Relaxed structures from a DFT study of H2O2 adsorbed on hydroxylated wurtzite ZnO(10-10), with 3.0 terminal OH, 3.0 bridging OH and 3.0 H2O per nm²

They can include metastable forms and reference structures, such as a clean host or a free molecule. Learned potentials proposed many of the starting structures, and made any amorphous part.

A slab (H34O82Zn64), relaxed in r2SCAN+rVV10 with the first 88 atoms held:
180
Lattice="12.9027 0 0 0 10.3924 0 0 0 31" pbc="T T F"
H 1.854 4.167 5.003
H 8.318 4.17 5.008
H 1.847 9.373 5
H 8.319 9.37 5.009
H 6.069 4.037 5.57
H 12.515 4.037 5.569
H 6.075 9.238 5.571
H 12.517 9.236 5.568
O 1.286 4.003 5.761
O 5.088 4.026 5.765
O 7.744 4.007 5.762
O 11.533 4.026 5.764
O 1.282 9.206 5.76
O 5.092 9.226 5.764
O 7.747 9.205 5.763
O 11.533 9.224 5.76
H 4.942 3.122 6.176
H 11.389 3.121 6.174
H 4.946 8.321 6.171
H 11.388 8.32 6.169
H 1.544 2.453 6.562
H 7.999 2.456 6.565
H 1.546 7.647 6.561
H 8.002 7.651 6.565
O 4.84 1.925 7.349
O 11.291 1.925 7.347
Zn 1.596 5.087 7.326
Zn 8.048 5.091 7.327
O 4.841 7.121 7.347
O 11.292 7.121 7.347
Zn 1.595 10.286 7.326
Zn 8.048 10.287 7.33
Zn 4.858 0.016 7.388
Zn 11.307 0.016 7.384
O 1.598 1.899 7.387
O 8.049 1.902 7.389
Zn 4.857 5.213 7.388
Zn 11.308 5.212 7.388
O 1.599 7.095 7.386
O 8.051 7.097 7.39
Zn 3.285 2.573 8.286
Zn 6.37 2.577 8.334
Zn 9.738 2.574 8.288
Zn 12.822 2.575 8.333
O 3.223 4.545 8.29
O 9.675 4.546 8.292
Zn 3.287 7.769 8.285
Zn 6.372 7.772 8.333
Zn 9.739 7.77 8.288
Zn 12.823 7.772 8.332
O 3.223 9.742 8.289
O 9.676 9.742 8.292
O 0.008 4.541 8.365
O 6.46 4.542 8.366
O 0.007 9.737 8.365
O 6.46 9.737 8.367
O 3.217 1.942 10.145
O 9.669 1.943 10.146
O 3.217 7.139 10.144
O 9.669 7.139 10.147
O 0 1.941 10.18
O 6.451 1.942 10.181
Zn 0.002 5.164 10.217
Zn 3.221 5.161 10.169
Zn 6.453 5.164 10.218
Zn 9.673 5.161 10.171
O 0 7.138 10.18
O 6.451 7.138 10.181
Zn 0.001 10.359 10.217
Zn 3.221 10.357 10.169
Zn 6.452 10.36 10.218
Zn 9.673 10.357 10.171
Zn 1.617 2.58 11.08
Zn 4.825 2.575 11.082
Zn 8.068 2.58 11.08
Zn 11.278 2.576 11.082
O 1.624 4.546 11.136
O 4.824 4.545 11.131
O 8.075 4.546 11.136
O 11.277 4.545 11.132
Zn 1.617 7.777 11.079
Zn 4.826 7.771 11.081
Zn 8.068 7.777 11.08
Zn 11.279 7.772 11.082
O 1.623 9.742 11.136
O 4.824 9.74 11.131
O 8.075 9.743 11.136
O 11.276 9.74 11.132
O 1.603 7.157 12.945
O 1.598 1.964 12.951
O 4.843 1.958 12.956
O 8.053 1.962 12.953
O 11.289 1.959 12.958
Zn 1.609 5.189 12.987
Zn 4.842 5.183 12.983
Zn 8.059 5.19 12.989
Zn 11.286 5.188 12.984
O 4.842 7.154 12.951
O 8.056 7.159 12.956
O 11.281 7.161 12.964
Zn 1.612 10.389 12.987
Zn 4.842 10.379 12.984
Zn 8.064 10.384 12.991
Zn 11.285 10.378 12.986
Zn 3.218 2.581 13.877
Zn 6.45 2.572 13.918
Zn 9.667 2.588 13.88
Zn 12.899 2.579 13.911
O 6.454 4.55 13.921
O 3.222 4.553 13.897
O 9.671 4.563 13.917
O 12.901 4.555 13.916
Zn 0.003 7.785 13.893
Zn 3.219 7.78 13.873
Zn 6.449 7.781 13.907
Zn 9.661 7.771 13.908
O 9.672 9.745 13.916
O 0.003 9.762 13.922
O 3.223 9.752 13.903
O 6.456 9.758 13.927
O 3.21 1.958 15.723
O 9.657 1.97 15.731
Zn 3.296 5.188 15.742
O 3.21 7.152 15.717
Zn 9.742 0.003 15.759
Zn 12.849 0.003 15.78
O 6.448 1.956 15.795
O 12.901 1.975 15.792
Zn 6.38 5.191 15.774
Zn 9.726 5.181 15.769
Zn 12.853 5.192 15.767
O 0.009 7.162 15.759
O 6.44 7.16 15.77
O 9.654 7.152 15.777
Zn 3.304 10.386 15.751
Zn 6.391 10.373 15.793
Zn 4.816 2.628 16.698
Zn 11.269 2.619 16.704
O 1.618 4.518 16.686
O 4.832 4.539 16.726
O 8.059 4.517 16.707
O 11.294 4.537 16.723
Zn 4.814 7.823 16.683
Zn 11.292 7.864 16.651
O 1.621 9.705 16.689
O 4.835 9.732 16.734
O 8.076 9.693 16.704
O 11.293 9.758 16.725
Zn 1.626 2.518 16.767
Zn 8.063 2.512 16.773
Zn 1.623 7.697 16.764
Zn 8.057 7.681 16.809
H 1.676 5.103 17.499
H 8.025 5.088 17.529
H 8.123 10.249 17.527
H 1.67 10.258 17.514
H 11.264 5.59 17.774
H 4.733 0.542 17.917
H 11.189 0.552 17.935
H 4.714 5.714 17.875
O 11.112 6.547 18.159
O 1.93 1.421 18.319
O 4.583 1.446 18.321
O 8.385 1.421 18.327
O 11.033 1.456 18.334
O 1.909 6.587 18.306
O 4.591 6.617 18.307
O 7.903 6.585 18.387
H 3.6 1.455 18.512
H 10.048 1.461 18.523
H 3.619 6.638 18.533
H 7.009 6.656 18.744
H 1.228 6.681 18.983
H 1.365 1.581 19.079
H 7.818 1.569 19.088
O 11.884 6.665 19.379
H 8.94 6.816 19.707
H 11.106 6.773 19.995
O 9.53 6.977 20.493
H 9.188 6.417 21.192
